Relaxed structures: GaSb/InP0.625Sb0.375 on GaSb(110)

Each layer is strained to the substrate's lattice, and an alloy is one quasirandom cell.

Bulk InP0.625Sb0.375, strained in its (110) plane (InP0.625Sb0.375), relaxed in r2SCAN+rVV10:
{"group": "Pm", "cell": {"a": 8.639, "b": 8.67, "c": 12.218, "beta": 90.0}, "sites": [["In", "1a", 0.5008, 0, 0.9802], ["In", "1a", 0.5213, 0, 0.5129], ["In", "1a", 0.9832, 0, 0.4944], ["In", "1a", 0.9992, 0, 0.9746], ["In", "1b", 0.4988, 0.5, 0.5256], ["In", "1b", 0.5174, 0.5, 0.9925], ["In", "1b", 0.9861, 0.5, 0.9874], ["In", "1b", 0.9972, 0.5, 0.5066], ["In", "2c", 0.2313, 0.25, 0.2607], ["In", "2c", 0.2488, 0.2662, 0.7581], ["In", "2c", 0.7528, 0.2514, 0.7474], ["In", "2c", 0.765, 0.2682, 0.2461], ["P", "1a", 0.759, 0, 0.6331], ["P", "1b", 0.243, 0.5, 0.6315], ["P", "1b", 0.7545, 0.5, 0.6318], ["P", "1b", 0.7566, 0.5, 0.1174], ["P", "2c", 0.5055, 0.2555, 0.8686], ["P", "2c", 0.9912, 0.2555, 0.3825], ["P", "2c", 0.9957, 0.2556, 0.8682], ["Sb", "1a", 0.2449, 0, 0.1191], ["Sb", "1a", 0.246, 0, 0.6298], ["Sb", "1a", 0.7548, 0, 0.1195], ["Sb", "1b", 0.2471, 0.5, 0.1197], ["Sb", "2c", 0.5047, 0.2562, 0.3803]]}

A superlattice of the two layers (32 Ga, 32 In, 20 P and 44 Sb atoms), relaxed in r2SCAN:
128
Lattice="8.6394 0 0 0 12.218 0 0 0 34.6197" pbc="T T T"
Ga 4.309 0.137 0.913
Ga 0.008 0.162 0.986
Ga 0.009 6.222 0.971
Sb 2.139 4.655 1.134
Sb 2.143 10.845 1.143
Sb 6.496 10.843 1.114
Sb 6.507 4.661 1.171
Ga 4.319 6.117 1.219
Sb 4.327 1.626 3.16
Sb 8.635 1.615 3.222
Sb 8.636 7.757 3.166
Ga 2.147 3.133 3.282
Ga 6.496 3.15 3.317
Sb 4.325 7.765 3.275
Ga 2.156 9.289 3.281
Ga 6.484 9.307 3.266
Ga 0.001 0.094 5.387
Ga 4.32 0.113 5.355
Sb 2.163 4.696 5.415
Sb 6.477 4.699 5.448
Ga 0.001 6.226 5.354
Ga 4.319 6.231 5.422
Sb 2.163 10.796 5.445
Sb 6.477 10.798 5.434
Sb 0.002 1.638 7.544
Sb 4.318 1.64 7.536
Sb 0.003 7.737 7.542
Ga 2.158 3.17 7.578
Ga 6.482 3.165 7.6
Sb 4.316 7.741 7.581
Ga 2.16 9.27 7.604
Ga 6.479 9.26 7.579
Ga -0.001 0.116 9.708
Ga 4.319 0.113 9.708
Ga 0.001 6.212 9.715
Ga 4.317 6.202 9.72
Sb 6.482 10.806 9.718
Sb 2.157 4.677 9.755
Sb 6.481 4.682 9.765
Sb 2.157 10.806 9.757
Sb 4.32 7.753 11.848
Sb 4.322 1.627 11.89
Sb 8.634 1.626 11.881
Ga 2.157 3.146 11.925
Ga 6.48 3.162 11.938
Sb 8.636 7.748 11.878
Ga 2.159 9.275 11.922
Ga 6.478 9.282 11.872
Ga 0.003 0.096 14.036
Ga 0.01 6.211 14.034
Ga 4.304 6.226 13.984
Sb 6.474 10.794 14.037
Ga 4.316 0.121 14.072
Sb 2.163 4.686 14.081
Sb 6.471 4.698 14.1
Sb 2.164 10.793 14.1
Sb 4.288 7.712 16.145
Ga 6.474 9.189 16.133
Sb 0.019 1.651 16.169
Sb 4.303 1.653 16.24
Sb 0.02 7.711 16.213
Ga 2.148 3.192 16.286
Ga 6.496 3.161 16.278
Ga 2.153 9.303 16.305
In 4.326 5.807 18.228
P 2.141 4.437 18.312
P 6.51 4.432 18.268
P 2.129 10.625 18.288
Sb 6.49 10.611 18.319
In 0.009 5.924 18.424
In 0.126 12.209 18.434
In 4.173 12.168 18.51
In 6.48 2.858 20.306
In 2.033 9.076 20.319
P 0.039 1.518 20.486
P 4.271 1.512 20.548
In 2.147 3.001 20.477
P 0.084 7.418 20.536
Sb 4.279 7.442 20.455
In 6.647 8.89 20.49
Sb 6.52 4.402 22.644
Sb 2.113 10.653 22.639
Sb 6.528 10.658 22.646
In 4.311 0.133 22.736
In 0.007 0.219 22.704
P 2.082 4.366 22.685
In 4.139 5.827 22.686
In 0.148 6.059 22.735
In 6.644 8.94 24.831
P 0.037 1.501 24.923
P 4.276 1.497 24.931
In 2.14 2.974 24.868
P 0.074 7.447 24.921
Sb 4.286 7.466 24.902
In 6.491 2.853 24.969
In 2.034 9.109 24.973
In 0.116 0.035 27.037
P 2.125 4.406 27.01
P 6.536 4.404 26.997
In 4.331 5.713 27.045
In 0.02 5.925 27.031
Sb 6.501 10.63 27.029
P 2.105 10.667 26.994
In 4.17 12.196 27.035
In 6.491 2.847 29.014
In 2.032 9.095 29.002
P 0.041 1.508 29.147
P 4.272 1.502 29.136
In 2.139 2.99 29.156
P 0.078 7.43 29.154
Sb 4.274 7.446 29.206
In 6.641 8.91 29.206
In 4.316 0.12 31.333
P 2.08 4.368 31.349
Sb 6.519 4.397 31.329
Sb 2.11 10.658 31.311
In 0.001 0.214 31.371
In 4.147 5.825 31.45
In 0.133 6.063 31.372
Sb 6.529 10.658 31.365
In 2.149 2.947 33.506
P 0.019 1.482 33.623
P 4.294 1.47 33.552
In 6.479 2.848 33.64
P 0.037 7.48 33.562
In 6.638 9.026 33.606
In 2.026 9.079 33.606
Sb 4.307 7.504 33.651
